Relaxed surfaces of GeSeSc2 (R-3m)

Miller indices refer to the conventional cell with roughly a = 3.9 Å, c = 19.0 Å. A slab's termination, or an adsorbate's site, needn't be the most stable one. Unless it was free, the lattice is the bulk crystal's, which may come from another functional.

A (10-14) slab (3 Ge, 6 Sc and 3 Se atoms), relaxed in RPBE:
12
Lattice="3.919 0 0 0 7.9374 0 0 0 20.5761" pbc="T T F"
Ge 1.959 5.958 7.349
Se 1.959 2.025 7.447
Sc 0 4.075 7.609
Sc 0 7.89 7.631
Sc 1.959 6.046 10.239
Ge 0 0 10.288
Sc 1.959 1.892 10.337
Se 0 3.969 10.288
Sc 0 0.047 12.945
Sc 0 3.862 12.968
Se 1.959 5.912 13.129
Ge 1.959 1.979 13.227

A (10-14) slab with H added as an adsorbate (6 Ge, 1 H, 12 Sc and 6 Se atoms), relaxed in RPBE with the first 16 atoms held:
25
Lattice="7.838 0 0 0 7.9374 0 0 0 20.5761" pbc="T T F"
Ge 1.959 5.958 6.099
Ge 5.878 5.958 6.099
Se 1.959 2.025 6.197
Se 5.878 2.025 6.197
Sc 0 4.075 6.359
Sc 3.919 4.075 6.359
Sc 0 7.89 6.381
Sc 3.919 7.89 6.381
Ge 0 0 9.038
Ge 3.919 0 9.038
Se 0 3.969 9.038
Se 3.919 3.969 9.038
Sc 1.959 6.046 8.989
Sc 5.878 6.046 8.989
Sc 1.959 1.892 9.087
Sc 5.878 1.892 9.087
Sc 0.012 0.091 11.675
Sc 0.005 3.81 11.696
Sc 3.973 3.95 11.707
Sc 3.965 7.896 11.688
Se 1.959 5.908 11.899
Se 5.94 5.91 11.902
Ge 2.111 1.972 12.002
Ge 5.83 1.979 11.973
H 0.535 1.991 12.679

A (10-14) slab with H added as an adsorbate (6 Ge, 1 H, 12 Sc and 6 Se atoms), relaxed in RPBE with the first 16 atoms held:
25
Lattice="7.838 0 0 0 7.9374 0 0 0 20.5761" pbc="T T F"
Ge 1.959 5.958 6.099
Ge 5.878 5.958 6.099
Se 1.959 2.025 6.197
Se 5.878 2.025 6.197
Sc 0 4.075 6.359
Sc 3.919 4.075 6.359
Sc 0 7.89 6.381
Sc 3.919 7.89 6.381
Ge 0 0 9.038
Ge 3.919 0 9.038
Se 0 3.969 9.038
Se 3.919 3.969 9.038
Sc 1.959 6.046 8.989
Sc 5.878 6.046 8.989
Sc 1.959 1.892 9.087
Sc 5.878 1.892 9.087
Sc 0 0.05 11.671
Sc 0 3.848 11.69
Sc 3.919 3.916 11.715
Sc 3.919 7.923 11.694
Se 1.944 5.907 11.893
Se 5.894 5.907 11.893
Ge 2.013 1.973 12.004
Ge 5.825 1.973 12.004
H 0 1.971 12.514
